Relaxed structures: La3Pt2Ge4

The amount of Lu in La3Pt2Ge4 was varied, by putting it in place of one La atom (site 2 of 2) in cells of 27 and 18 atoms. In each cell the atoms and the lattice relaxed.

La3Pt2Ge4 (C2/m), relaxed in HSE06 (our DFT code):
{"group": "C2/m", "cell": {"a": 11.428, "b": 4.341, "c": 8.558, "beta": 100.94}, "sites": [["Ge", "4i", 0.0532, 0, 0.3836], ["Ge", "4i", 0.2279, 0.5, 0.0708], ["La", "2a", 0, 0, 0], ["La", "4i", 0.1651, 0.5, 0.6615], ["Pt", "4i", 0.1059, 0.5, 0.2779]]}

La3Pt2Ge4 (C2/m), relaxed in optB88-vdW (CP2K):
{"group": "C2/m", "cell": {"a": 11.546, "b": 4.411, "c": 8.652, "beta": 101.27}, "sites": [["Ge", "4i", 0.0614, 0, 0.3897], ["Ge", "4i", 0.2336, 0.5, 0.0766], ["La", "2a", 0, 0, 0], ["La", "4i", 0.1642, 0.5, 0.6603], ["Pt", "4i", 0.1009, 0.5, 0.2726]]}

Lu substituting for La (site 2 of 2) in La3Pt2Ge4 (C2/m), 11.1% Lu, relaxed in r2SCAN (our DFT code):
27
Lattice="1.6545 0 -8.3608 5.6705 -6.5225 0.0102 -5.6705 -6.5225 -0.0102" pbc="T T T"
La -4.007 -6.523 -8.355
Ge 4.095 -6.523 -7.768
Ge -1.506 -8.648 -7.737
Ge -1.506 -4.397 -7.737
Pt 2.297 -6.523 -6.057
Pt 2.442 -10.88 -6.001
Pt 2.442 -2.165 -6.001
Lu -0.734 -6.523 -5.508
La 4.888 -4.36 -5.534
La -0.782 -2.162 -5.545
Ge 1.595 -8.7 -5.169
Ge 1.595 -4.345 -5.169
Ge -3.99 -6.523 -5.143
Ge 0 -8.69 -3.256
Ge 0 -4.355 -3.256
Ge 5.697 -6.523 -3.201
La 2.431 -10.869 -2.816
La 2.42 -6.523 -2.83
La 2.431 -2.176 -2.816
Pt -0.782 -6.523 -2.418
Pt -0.753 -10.863 -2.334
Pt -0.753 -2.182 -2.334
Ge 3.208 -8.701 -0.552
Ge -2.438 -6.523 -0.575
Ge 3.208 -4.344 -0.552
La 0.006 -8.703 -0.013
La 0.006 -4.342 -0.013

Lu substituting for La (site 2 of 2) in La3Pt2Ge4 (C2/m), 11.1% Lu, relaxed in PBEsol (our DFT code):
27
Lattice="1.715 0 -8.2579 5.5866 -6.4939 -0.0475 -5.5866 -6.4939 0.0475" pbc="T T T"
La -3.853 -6.494 -8.184
Ge 4.133 -6.494 -7.695
Ge -1.383 -8.622 -7.608
Ge -1.383 -4.366 -7.608
Pt 2.321 -6.494 -6
Pt 2.464 -10.835 -5.944
Pt 2.464 -2.152 -5.944
La 4.85 -8.639 -5.491
La 4.85 -4.348 -5.491
Lu -0.704 -6.494 -5.421
Ge 1.584 -8.666 -5.139
Ge 1.584 -4.322 -5.139
Ge -3.907 -6.494 -5.03
Ge 0.062 -8.653 -3.194
Ge 5.669 -6.494 -3.195
Ge 0.062 -4.335 -3.194
La 2.442 -10.816 -2.806
La 2.428 -6.494 -2.833
La 2.442 -2.172 -2.806
Pt -0.743 -6.494 -2.372
Pt -0.707 -10.817 -2.281
Pt -0.707 -2.171 -2.281
Ge 3.15 -8.657 -0.581
Ge 3.15 -4.331 -0.581
Ge -2.409 -6.494 -0.543
La 0.011 -8.666 -0.02
La 0.011 -4.322 -0.02

Lu substituting for La (site 2 of 2) in La3Pt2Ge4 (C2/m), 11.1% Lu, relaxed in HSE06 (our DFT code):
27
Lattice="1.6685 0 -8.3499 5.6522 -6.522 -0.0029 -5.6522 -6.522 0.0029" pbc="T T T"
La -3.974 -6.522 -8.332
Ge 4.09 -6.522 -7.771
Ge -1.501 -8.656 -7.736
Ge -1.501 -4.388 -7.736
Pt 2.457 -10.881 -5.985
Pt 2.319 -6.522 -6.035
Pt 2.457 -2.163 -5.985
La 4.884 -8.682 -5.535
Lu -0.731 -6.522 -5.497
La 4.884 -4.362 -5.535
Ge 1.589 -8.702 -5.174
Ge 1.589 -4.342 -5.174
Ge -4.001 -6.522 -5.144
Ge 0.027 -8.691 -3.232
Ge 5.704 -6.522 -3.193
Ge 0.027 -4.353 -3.232
La 2.432 -10.869 -2.817
La 2.423 -6.522 -2.832
La 2.432 -2.175 -2.817
Pt -0.777 -6.522 -2.418
Pt -0.751 -10.863 -2.337
Pt -0.751 -2.181 -2.337
Ge 3.209 -8.699 -0.555
Ge -2.416 -6.522 -0.563
Ge 3.209 -4.345 -0.555
La 0.006 -8.702 -0.011
La 0.006 -4.342 -0.011

Lu substituting for La (site 2 of 2) in La3Pt2Ge4 (C2/m), 11.1% Lu, relaxed in optB88-vdW (CP2K):
27
Lattice="1.7071 0 -8.4331 5.7144 -6.6215 -0.0167 -5.7144 -6.6215 0.0167" pbc="T T T"
La -3.999 -6.622 -8.401
Ge 4.198 -6.622 -7.797
Ge -1.408 -8.761 -7.715
Ge -1.408 -4.482 -7.715
Pt 2.439 -11.044 -6.11
Pt 2.28 -6.622 -6.149
Pt 2.439 -2.199 -6.11
La -0.756 -11.055 -5.574
La -0.756 -2.188 -5.574
Lu -0.697 -6.622 -5.508
Ge 1.704 -8.836 -5.171
Ge 1.704 -4.407 -5.171
Ge -3.912 -6.622 -5.124
Ge -0.048 -8.829 -3.325
Ge 5.696 -6.622 -3.294
Ge -0.048 -4.414 -3.325
La 2.454 -11.028 -2.861
La 2.442 -6.622 -2.878
La 2.454 -2.215 -2.861
Pt -0.733 -6.622 -2.41
Pt -0.707 -11.033 -2.308
Pt -0.707 -2.21 -2.308
Ge 3.176 -8.836 -0.625
Ge -2.519 -6.622 -0.639
Ge 3.176 -4.407 -0.625
La 0.006 -8.838 -0.017
La 0.006 -4.405 -0.017

Lu substituting for La (site 2 of 2) in La3Pt2Ge4 (C2/m), 16.7% Lu, relaxed in r2SCAN (our DFT code):
18
Lattice="-5.6576 2.1731 -0.0052 5.6525 6.5059 0.0053 -3.9973 -2.1675 -8.3426" pbc="T T T"
La -9.646 0.004 -8.345
Ge -7.163 2.127 -7.691
Ge -1.491 4.385 -7.703
Pt -3.309 -0.006 -6.025
Pt -3.246 4.347 -6.009
La -0.783 2.172 -5.532
Lu -0.714 6.508 -5.494
Ge -4.07 2.161 -5.161
Ge 1.673 4.342 -5.121
Ge -0.005 4.35 -3.262
Ge -5.662 2.168 -3.246
La -3.24 -0.002 -2.814
La -3.238 4.345 -2.828
Pt -0.786 6.508 -2.393
Pt -0.748 2.174 -2.33
Ge -2.461 2.179 -0.564
Ge 3.205 4.333 -0.559
La 0.007 4.342 -0.01

Lu substituting for La (site 2 of 2) in La3Pt2Ge4 (C2/m), 16.7% Lu, relaxed in PBEsol (our DFT code):
18
Lattice="-5.5739 2.1655 0.0526 5.5671 6.4785 -0.0501 -3.8533 -2.1602 -8.1846" pbc="T T T"
La -9.408 0.001 -8.127
Ge -1.369 4.357 -7.576
Ge -6.956 2.125 -7.506
Pt -3.197 -0.005 -5.909
Pt -3.144 4.328 -5.897
La -0.736 2.165 -5.432
Lu -0.685 6.475 -5.406
Ge -3.993 2.152 -5.07
Ge 1.676 4.322 -5.071
Ge 0.041 4.333 -3.205
Ge -5.518 2.159 -3.127
La -3.147 0 -2.752
La -3.149 4.326 -2.759
Pt -0.702 2.163 -2.279
Pt -0.743 6.482 -2.337
Ge 3.145 4.317 -0.585
Ge -2.435 2.17 -0.536
La 0.011 4.329 -0.015

Lu substituting for La (site 2 of 2) in La3Pt2Ge4 (C2/m), 16.7% Lu, relaxed in HSE06 (our DFT code):
18
Lattice="-5.6405 2.1724 0.0081 5.6369 6.5078 -0.0087 -3.9661 -2.1678 -8.3202" pbc="T T T"
La -9.595 0.003 -8.311
Ge -7.146 2.136 -7.686
Ge -1.491 4.375 -7.709
Pt -3.263 -0.007 -5.986
Pt -3.209 4.35 -5.976
La -0.767 2.172 -5.518
Lu -0.715 6.511 -5.485
Ge -4.062 2.162 -5.159
Ge 1.634 4.342 -5.142
Ge -5.609 2.169 -3.206
Ge 0.031 4.349 -3.227
La -3.218 -0.002 -2.805
La -3.216 4.343 -2.816
Pt -0.783 6.51 -2.399
Pt -0.747 2.173 -2.336
Ge 3.214 4.335 -0.56
Ge -2.434 2.178 -0.549
La 0.008 4.343 -0.009

Lu substituting for La (site 2 of 2) in La3Pt2Ge4 (C2/m), 16.7% Lu, relaxed in optB88-vdW (CP2K):
18
Lattice="-5.7028 2.2129 0.0205 5.6914 6.6087 -0.0199 -3.9888 -2.2007 -8.3803" pbc="T T T"
Ge -1.41 4.476 -7.695
Ge -7.141 2.145 -7.635
Pt -3.39 0.005 -6.095
Pt -3.286 4.42 -6.08
La -0.758 2.21 -5.563
Lu -0.683 6.598 -5.483
Ge -3.999 2.209 -5.123
Ge 1.806 4.41 -5.121
Ge -5.764 2.211 -3.29
Ge -0.046 4.417 -3.332
La -3.267 0.007 -2.828
La -3.264 4.417 -2.837
Pt -0.749 6.612 -2.384
Pt -0.705 2.213 -2.313
Ge -2.54 2.221 -0.619
Ge 3.18 4.398 -0.621
La -5.695 2.209 0.019
La 0.001 4.414 -0.017
